Relaxed structures from a DFT study of randomly placed Mo vacancies in Mo3Si (Pm-3n); 6.2 per 100 lattice sites, or 8% of the Mo sites

They can include metastable forms, forms that only their symmetry keeps from distorting, and reference structures, such as a clean host or a free molecule. Many lattices were held, and may come from another functional. Learned potentials proposed many of the starting structures, and made any amorphous part.

A periodic cell (132 Mo and 48 Si atoms), relaxed in PBEsol with the lattice free:
180
Lattice="-0.0102 -9.542 -9.6925 -0.0003 -9.5384 9.6889 -14.4297 -0.0079 -0.0073" pbc="T T T"
Si -7.227 -11.911 -7.263
Mo -13.235 -9.53 -7.296
Mo -10.837 -9.523 -7.298
Mo -8.428 -9.525 -7.277
Mo -6.015 -9.526 -7.267
Mo -3.616 -9.52 -7.257
Mo -1.21 -9.527 -7.271
Si -2.415 -11.94 -7.246
Mo -9.629 -11.923 -6.063
Mo -4.818 -11.925 -6.062
Mo -0.013 -11.949 -6.062
Mo -9.63 -7.171 -6.057
Mo -0.009 -7.154 -6.054
Mo -4.807 -7.136 -6.018
Mo -7.206 -13.095 -4.854
Mo -12.038 -10.737 -4.913
Mo -2.415 -10.73 -4.861
Mo -7.229 -10.625 -4.852
Mo -12.04 -8.38 -4.901
Mo -2.412 -8.177 -4.852
Mo -7.235 -8.145 -4.853
Mo -12.046 -5.954 -4.859
Si -9.65 -14.317 -4.847
Mo -2.414 -13.272 -4.846
Mo -12.054 -13.24 -4.841
Si -9.635 -9.524 -4.818
Si -4.807 -9.508 -4.805
Si -0.031 -9.545 -4.821
Si -9.632 -4.797 -4.846
Si -4.772 -4.833 -4.783
Si -0.035 -4.796 -4.834
Mo -14.408 -7.175 -3.662
Mo -14.431 -11.94 -3.646
Mo -9.642 -11.904 -3.645
Mo -4.816 -11.909 -3.638
Mo -9.638 -7.143 -3.62
Mo -4.813 -7.16 -3.547
Si -7.23 -2.457 -2.455
Mo -13.234 -14.331 -2.409
Mo -10.84 -14.337 -2.41
Mo -8.424 -14.302 -2.439
Mo -6.026 -14.3 -2.445
Mo -3.616 -14.274 -2.423
Mo -1.225 -14.271 -2.407
Si -12.039 -11.857 -2.425
Si -7.245 -11.874 -2.446
Si -2.389 -11.855 -2.437
Mo -8.568 -9.519 -2.428
Mo -6.106 -9.516 -2.418
Mo -3.531 -9.507 -2.412
Mo -1.057 -9.514 -2.446
Si -12.023 -7.173 -2.433
Si -7.227 -7.118 -2.448
Si -2.381 -7.147 -2.442
Mo -13.022 -4.771 -2.435
Mo -8.613 -4.791 -2.438
Mo -6.1 -4.785 -2.377
Mo -3.596 -4.803 -2.414
Mo -1.107 -4.797 -2.416
Si -11.975 -2.41 -2.431
Si -2.379 -2.434 -2.447
Mo -9.591 -16.699 -1.204
Mo -4.817 -16.686 -1.248
Mo -0.049 -16.679 -1.164
Mo -14.423 -11.904 -1.218
Mo -9.651 -11.941 -1.221
Mo -4.819 -11.888 -1.232
Mo -14.393 -7.175 -1.216
Mo -9.653 -7.19 -1.23
Mo -14.42 -2.388 -1.213
Mo -9.612 -2.374 -1.223
Mo -4.798 -2.42 -1.207
Mo -4.784 -7.158 -1.073
Si -9.688 -9.573 -0.058
Si -9.692 -4.768 -0.067
Si -14.412 -19.058 -0.009
Si -9.67 -19.054 -0.014
Si -4.812 -19.079 -0.005
Mo -7.204 -17.894 -0.019
Mo -2.429 -17.881 -0.006
Mo -7.211 -15.488 -0.012
Mo -2.453 -15.462 -0.007
Si -9.657 -14.344 0.022
Si -4.837 -14.29 0.036
Si -0.009 -14.298 0.024
Mo -12.037 -13.327 -0.003
Mo -7.231 -13.128 -0.022
Mo -2.436 -12.995 -0.008
Mo -12.041 -10.865 0.033
Mo -7.236 -10.734 0.002
Mo -2.402 -10.525 0.017
Si -14.43 -9.527 -0.048
Si -4.828 -9.511 -0.008
Mo -12.036 -8.383 0.024
Mo -7.237 -8.342 -0.019
Mo -2.43 -6.173 -0.02
Mo -12.044 -5.976 -0.001
Mo -7.258 -5.975 -0.013
Si -14.427 -4.8 -0.036
Si -4.795 -4.848 0.02
Mo -2.394 -3.696 -0.002
Mo -7.22 -3.583 0.01
Mo -12.04 -3.484 0.008
Mo -7.209 -1.196 -0.012
Mo -2.403 -1.217 0
Mo -12.026 -1.017 -0.008
Mo -9.566 -16.7 1.182
Mo -4.815 -16.687 1.213
Mo -0.054 -16.67 1.185
Mo -9.597 -11.957 1.207
Mo -4.807 -11.901 1.206
Mo -0.031 -11.92 1.218
Mo -9.624 -7.177 1.197
Mo -0.002 -7.163 1.197
Mo -9.623 -2.378 1.209
Mo -4.802 -2.399 1.214
Mo -0.007 -2.377 1.214
Si -12.021 -16.664 2.335
Si -7.195 -16.671 2.407
Mo -13.247 -14.314 2.416
Mo -10.762 -14.322 2.427
Mo -8.277 -14.317 2.449
Mo -3.825 -14.305 2.44
Mo -1.318 -14.279 2.425
Si -12.021 -11.965 2.418
Si -7.16 -12.015 2.425
Si -2.427 -11.926 2.438
Mo -13.227 -9.577 2.414
Mo -10.826 -9.578 2.413
Mo -8.419 -9.574 2.408
Mo -6.014 -9.56 2.42
Mo -3.611 -9.514 2.416
Mo -1.211 -9.524 2.424
Si -7.171 -7.173 2.378
Mo -13.226 -4.804 2.416
Mo -10.828 -4.792 2.405
Mo -8.43 -4.778 2.405
Mo -6.02 -4.769 2.429
Mo -3.615 -4.799 2.433
Mo -1.198 -4.788 2.415
Si -12.027 -2.39 2.41
Si -2.429 -16.616 2.464
Si -12.027 -7.22 2.458
Si -2.375 -7.123 2.496
Mo -4.801 -7.169 3.438
Mo -4.788 -11.973 3.627
Mo -9.612 -11.932 3.625
Mo -0.011 -11.919 3.635
Mo -9.61 -7.166 3.624
Mo -0.005 -7.16 3.653
Mo -7.234 -13.298 4.811
Mo -12.034 -13.044 4.825
Mo -7.205 -10.852 4.832
Mo -12.04 -10.549 4.832
Si -4.784 -9.561 4.814
Si -9.656 -9.531 4.838
Mo -7.217 -8.389 4.818
Mo -2.425 -8.209 4.841
Mo -12.01 -6.16 4.845
Mo -7.213 -5.968 4.813
Si -4.749 -4.846 4.831
Mo -2.413 -13.283 4.857
Mo -2.396 -10.737 4.851
Si -0.01 -9.501 4.851
Si -0.031 -4.826 4.86
Mo -9.618 -7.154 6.044
Mo -4.812 -7.19 5.959
Mo -4.798 -11.971 6.072
Mo -14.412 -11.927 6.053
Mo -9.616 -11.945 6.05
Mo -0.002 -7.157 6.067
Mo -8.399 -9.557 7.246
Mo -6.005 -9.568 7.242
Si -7.201 -7.157 7.232
Si -2.408 -7.106 7.206
Mo -13.207 -9.545 7.273
Mo -10.831 -9.529 7.265
Mo -3.605 -9.547 7.26
Mo -1.211 -9.536 7.276
Si -12.03 -7.175 7.254

A periodic cell (132 Mo and 48 Si atoms), relaxed in PBEsol with the lattice free:
180
Lattice="4.8209 -9.5627 4.8065 14.4744 4.7845 -0.0053 -0.007 4.79 14.444" pbc="T T T"
Si 14.433 4.765 0.079
Mo 9.662 2.384 1.191
Mo 14.488 2.391 1.276
Si 2.364 -2.365 2.422
Mo 3.503 0.008 2.407
Mo 6 0.004 2.386
Mo 8.406 0.003 2.396
Mo 10.865 -0.021 2.384
Mo 13.253 -0.039 2.398
Mo 15.685 -0.019 2.403
Si 7.26 2.389 2.412
Si 12.14 2.36 2.415
Si 7.238 -2.352 2.45
Mo 1.028 0.001 2.48
Mo 4.8 -2.394 3.624
Mo 14.496 -2.42 3.593
Mo 9.683 2.329 3.609
Mo 4.824 2.366 3.601
Mo 9.668 -2.39 3.725
Mo 14.466 2.368 3.807
Mo 7.193 -8.342 4.824
Mo 7.236 -5.856 4.831
Mo 12.06 -5.866 4.811
Si 4.825 -4.785 4.844
Si 14.514 -4.805 4.816
Si 9.655 -4.718 4.833
Mo 16.906 -3.707 4.822
Mo 2.383 -3.606 4.817
Mo 7.22 -3.392 4.842
Mo 12.11 -3.412 4.828
Mo 2.362 -1.207 4.834
Mo 16.893 -1.224 4.826
Si 9.643 -0.09 4.812
Si 4.837 -0.036 4.806
Si 14.425 -0.03 4.814
Mo 7.241 0.983 4.814
Mo 12.04 1.001 4.818
Mo 2.392 1.208 4.811
Mo 12.082 3.447 4.827
Mo 7.257 3.464 4.802
Si 9.71 4.737 4.794
Si 14.411 4.783 4.83
Mo 9.634 -7.167 6.013
Mo 4.811 -2.395 6.026
Mo 14.534 -2.437 6.004
Mo 9.66 2.343 6.025
Mo 4.813 2.388 6.013
Mo 4.83 -7.167 6.128
Mo 9.675 -2.381 6.225
Si 7.201 -7.164 7.226
Mo 3.601 -4.78 7.246
Mo 8.471 -4.768 7.212
Mo 10.89 -4.794 7.216
Mo 13.388 -4.792 7.219
Mo 15.869 -4.843 7.242
Si 16.965 -2.47 7.243
Si 2.364 -2.407 7.21
Si 7.266 -2.353 7.223
Si 12.078 -2.389 7.221
Mo 15.663 -0.062 7.204
Mo 1.165 0.012 7.221
Mo 3.605 -0.002 7.202
Mo 6.015 0.013 7.238
Mo 8.451 -0.003 7.209
Mo 10.863 0.005 7.204
Mo 13.287 -0.037 7.212
Si 2.355 2.394 7.21
Si 7.24 2.383 7.198
Si 12.137 2.386 7.207
Mo 8.456 4.79 7.21
Mo 10.861 4.777 7.211
Mo 13.294 4.827 7.216
Mo 6.016 -4.742 7.255
Mo 14.469 7.224 8.262
Mo 4.796 -2.373 8.44
Mo 14.497 -2.409 8.416
Mo 4.805 2.419 8.405
Mo 9.659 2.402 8.425
Mo 4.814 -7.146 8.629
Mo 7.232 -5.974 9.617
Si 9.665 -4.747 9.571
Mo 7.229 -3.553 9.624
Mo 12.094 -3.614 9.614
Mo 16.889 -3.5 9.612
Mo 2.357 -1.347 9.595
Mo 12.074 -1.218 9.633
Mo 16.85 -1 9.6
Si 4.759 0.022 9.62
Si 9.65 -0.022 9.587
Si 14.462 0.017 9.594
Mo 2.399 1.192 9.609
Mo 7.215 1.223 9.626
Mo 12.075 1.207 9.605
Mo 7.202 3.619 9.608
Mo 12.066 3.586 9.635
Mo 2.408 3.712 9.608
Si 9.621 4.81 9.637
Si 14.49 4.79 9.588
Mo 12.06 5.993 9.611
Si 4.783 -4.774 9.669
Mo 7.217 -1.193 9.655
Mo 9.646 -2.385 10.612
Mo 14.48 2.422 10.647
Mo 14.487 7.188 10.733
Mo 4.811 -2.358 10.812
Mo 14.478 -2.394 10.809
Mo 4.812 2.437 10.827
Mo 9.635 2.395 10.813
Si 16.941 -2.375 11.949
Si 16.861 2.374 11.95
Mo 6.034 -4.761 12.036
Mo 8.433 -4.779 12.007
Mo 10.86 -4.773 11.994
Si 12.041 -2.372 12.029
Mo 3.597 0.013 12.024
Mo 6.01 0 12.03
Mo 8.423 0.01 12.013
Mo 10.851 0.012 12.002
Mo 13.258 0.004 12.002
Mo 15.68 -0.001 12.008
Mo 18.084 0 12.03
Si 7.212 2.418 12.046
Si 2.431 2.458 11.99
Mo 5.837 4.821 12.008
Mo 8.323 4.802 12.02
Mo 10.823 4.775 12.042
Mo 13.242 4.78 12.021
Mo 15.674 4.812 12.013
Si 7.244 -2.417 12.077
Si 12.065 2.354 12.092
Si 12.08 7.142 12.069
Mo 9.65 -2.348 13.111
Mo 14.47 2.432 13.131
Mo 4.799 -2.371 13.233
Mo 14.493 -2.358 13.208
Mo 4.814 2.4 13.228
Mo 9.638 2.422 13.249
Mo 9.624 7.179 13.224
Mo 14.505 7.192 13.221
Si 4.895 -4.738 14.447
Si 9.621 -4.701 14.401
Mo 12.043 -3.456 14.412
Mo 7.246 -1.345 14.446
Mo 16.891 -1.177 14.43
Mo 12.046 -0.98 14.418
Si 4.826 -0.006 14.445
Si 9.649 0.041 14.432
Si 14.418 0.082 14.417
Mo 2.392 1.197 14.443
Mo 16.88 1.209 14.432
Mo 2.367 3.616 14.44
Mo 7.211 3.607 14.438
Mo 12.044 3.565 14.416
Mo 16.841 3.6 14.415
Si 4.749 4.796 14.394
Si 9.706 4.83 14.435
Si 14.329 4.856 14.44
Mo 7.197 6.002 14.428
Mo 12.073 8.165 14.438
Mo 7.222 1.117 14.454
Mo 14.471 -2.354 15.62
Mo 9.638 -2.336 15.616
Mo 9.632 2.431 15.647
Mo 14.452 2.424 15.612
Mo 4.834 -2.373 15.655
Mo 4.799 2.401 15.654
Mo 6.165 -4.765 16.814
Si 12.034 -2.364 16.815
Mo 10.849 0.035 16.845
Mo 13.278 0.03 16.841
Mo 15.705 -0.014 16.829
Mo 18.196 -0.019 16.846
Si 12.043 2.385 16.8
Si 7.245 -2.368 16.873
Mo 3.596 0.006 16.855
Mo 6.01 0.022 16.867
Mo 8.437 0.04 16.865
Si 16.902 2.361 16.862
Mo 9.633 -2.353 18.031
Mo 4.832 -2.384 18.089

A periodic cell (132 Mo and 48 Si atoms), relaxed in PBEsol with the lattice free:
180
Lattice="0.0051 -9.7019 -9.5953 0.0132 -9.6878 9.5812 -14.3415 -4.8338 -0.0097" pbc="T T T"
Si -0.022 -9.725 -9.571
Mo -9.552 -12.087 -8.613
Mo -4.771 -12.119 -8.221
Mo -13.162 -14.529 -7.207
Mo -10.731 -14.544 -7.219
Mo -8.333 -14.549 -7.227
Si -11.931 -12.099 -7.227
Si -7.153 -12.122 -7.189
Si -2.435 -12.097 -7.171
Mo -5.957 -9.683 -7.207
Mo -3.62 -9.666 -7.234
Mo -1.194 -9.678 -7.205
Mo -9.55 -12.106 -6.12
Mo -0.003 -7.277 -6.004
Si -4.773 -14.539 -4.865
Si -14.317 -19.414 -4.767
Mo -11.938 -18.168 -4.79
Mo -11.939 -15.742 -4.8
Mo -7.136 -15.743 -4.85
Si -9.517 -14.518 -4.815
Mo -11.936 -13.318 -4.82
Mo -7.135 -13.31 -4.834
Mo -2.36 -13.325 -4.841
Mo -11.945 -10.893 -4.82
Mo -7.132 -10.898 -4.814
Mo -2.377 -10.93 -4.833
Si -9.532 -9.703 -4.817
Si -4.737 -9.658 -4.806
Si -0.011 -9.742 -4.817
Mo -7.143 -8.467 -4.787
Mo -2.392 -8.468 -4.79
Mo -2.38 -6.055 -4.768
Mo 0.003 -12.151 -3.81
Mo -4.711 -12.113 -3.837
Mo -4.778 -16.961 -3.698
Mo -4.759 -7.253 -3.686
Mo -9.511 -16.91 -3.609
Mo -9.515 -12.095 -3.644
Mo -9.551 -7.291 -3.597
Mo -0.013 -7.277 -3.6
Mo -3.74 -14.562 -2.474
Si -2.379 -12.165 -2.469
Mo -12.967 -19.39 -2.406
Si -11.924 -16.977 -2.437
Si -7.108 -16.909 -2.419
Si -2.428 -16.916 -2.4
Mo -13.198 -14.541 -2.442
Mo -10.648 -14.516 -2.429
Mo -8.159 -14.501 -2.429
Mo -1.192 -14.548 -2.432
Si -11.925 -12.134 -2.416
Si -7.058 -12.134 -2.441
Mo -13.14 -9.689 -2.386
Mo -10.727 -9.698 -2.41
Mo -8.238 -9.697 -2.406
Mo -5.784 -9.706 -2.429
Mo -1.319 -9.716 -2.423
Si -2.463 -7.373 -2.391
Si -11.969 -7.276 -2.374
Si -7.102 -7.293 -2.401
Mo -1.207 -4.874 -2.379
Mo -5.972 -4.827 -2.369
Mo -3.574 -4.828 -2.371
Mo -4.74 -12.073 -1.327
Mo 0.011 -12.137 -1.327
Mo -0.021 -16.959 -1.206
Mo -9.52 -16.914 -1.23
Mo -9.511 -12.091 -1.212
Mo -9.55 -7.281 -1.201
Mo -0.004 -7.29 -1.216
Mo -4.777 -16.943 -1.141
Mo -4.765 -7.282 -1.137
Mo -0.025 -2.444 -1.075
Si -9.559 -19.353 -0.059
Mo -11.925 -18.164 -0.053
Mo -11.944 -15.744 -0.051
Si -4.74 -14.496 -0.065
Si -0.038 -14.497 -0.054
Mo -2.403 -13.14 -0.064
Si -0.061 -9.768 -0.053
Mo -11.953 -23.011 -0.02
Mo -11.978 -20.588 -0.008
Mo -7.174 -20.593 0.019
Si -4.803 -19.368 -0.017
Mo -7.178 -18.165 -0.01
Mo -2.394 -18.149 -0.019
Mo -7.128 -15.728 -0.014
Mo -2.403 -15.638 -0.003
Si -9.508 -14.516 -0.043
Mo -11.938 -13.332 -0.03
Mo -7.113 -13.311 -0.04
Mo -11.951 -10.912 -0.002
Mo -7.133 -10.897 -0.007
Si -9.549 -9.69 0.004
Si -4.756 -9.651 0.015
Mo -2.393 -8.633 -0.04
Mo -11.967 -8.486 0.023
Mo -7.142 -8.48 -0.017
Mo -2.391 -6.152 -0.041
Mo -11.957 -6.059 0.03
Mo -7.155 -6.068 -0.014
Si -9.555 -4.789 -0.038
Mo -7.154 -3.633 0.02
Mo -2.421 -1.191 0.034
Si -4.751 -4.909 0.055
Si -0.051 -4.873 0.083
Mo -2.406 -3.656 0.053
Mo -9.53 -16.921 1.188
Mo -0.028 -16.935 1.182
Mo -14.314 -12.163 1.187
Mo -9.541 -12.117 1.209
Mo -4.769 -12.099 1.151
Mo -0.021 -12.125 1.155
Mo -9.565 -7.262 1.207
Mo -4.766 -16.874 1.309
Mo -0.026 -2.461 1.38
Mo -5.766 -14.534 2.345
Si -2.425 -12.129 2.336
Si -2.385 -7.273 2.321
Mo -13.254 -19.368 2.353
Mo -10.773 -19.354 2.364
Mo -8.372 -19.346 2.37
Si -11.964 -16.962 2.359
Si -7.087 -16.93 2.418
Si -2.409 -16.943 2.401
Mo -13.123 -14.547 2.362
Mo -10.722 -14.522 2.383
Mo -8.232 -14.518 2.395
Mo -1.381 -14.519 2.388
Si -11.944 -12.092 2.421
Si -7.138 -12.123 2.407
Mo -13.299 -9.678 2.406
Mo -10.839 -9.695 2.414
Mo -8.379 -9.696 2.412
Mo -5.987 -9.69 2.405
Mo -3.569 -9.672 2.405
Mo -1.2 -9.706 2.387
Si -7.084 -7.256 2.35
Mo -5.848 -4.852 2.369
Mo -3.36 -4.867 2.389
Si -12.022 -7.28 2.454
Mo -4.732 -7.291 3.426
Mo -9.537 -16.939 3.575
Mo -4.776 -12.089 3.589
Mo -0.022 -12.117 3.593
Mo -9.546 -7.277 3.587
Mo 0.001 -7.278 3.583
Mo -9.547 -12.1 3.684
Mo -11.941 -18.166 4.774
Mo -11.942 -15.747 4.783
Mo -7.12 -15.744 4.798
Si -9.528 -14.525 4.776
Si -4.751 -14.536 4.785
Si -0.001 -14.535 4.761
Mo -11.955 -13.337 4.801
Mo -7.123 -13.314 4.812
Mo -2.401 -13.319 4.783
Mo -11.938 -10.901 4.837
Mo -7.185 -10.889 4.837
Mo -2.404 -10.9 4.806
Si -4.808 -9.675 4.816
Si -0.005 -9.712 4.789
Mo -7.18 -8.473 4.781
Mo -2.394 -8.486 4.797
Mo -2.39 -6.064 4.769
Si -9.569 -9.691 4.898
Mo -4.795 -12.108 6.022
Mo -0.012 -12.124 6.025
Mo 0.003 -7.287 5.998
Mo -9.548 -12.189 6.091
Mo -10.745 -14.556 7.178
Mo -8.355 -14.558 7.173
Mo -13.17 -14.538 7.203
Si -11.915 -12.106 7.21
Si -7.191 -12.097 7.234
Si -2.403 -12.1 7.233
Mo -6.177 -9.66 7.21
Mo -3.699 -9.681 7.204
Mo -1.227 -9.685 7.204
Mo -4.782 -12.124 8.506
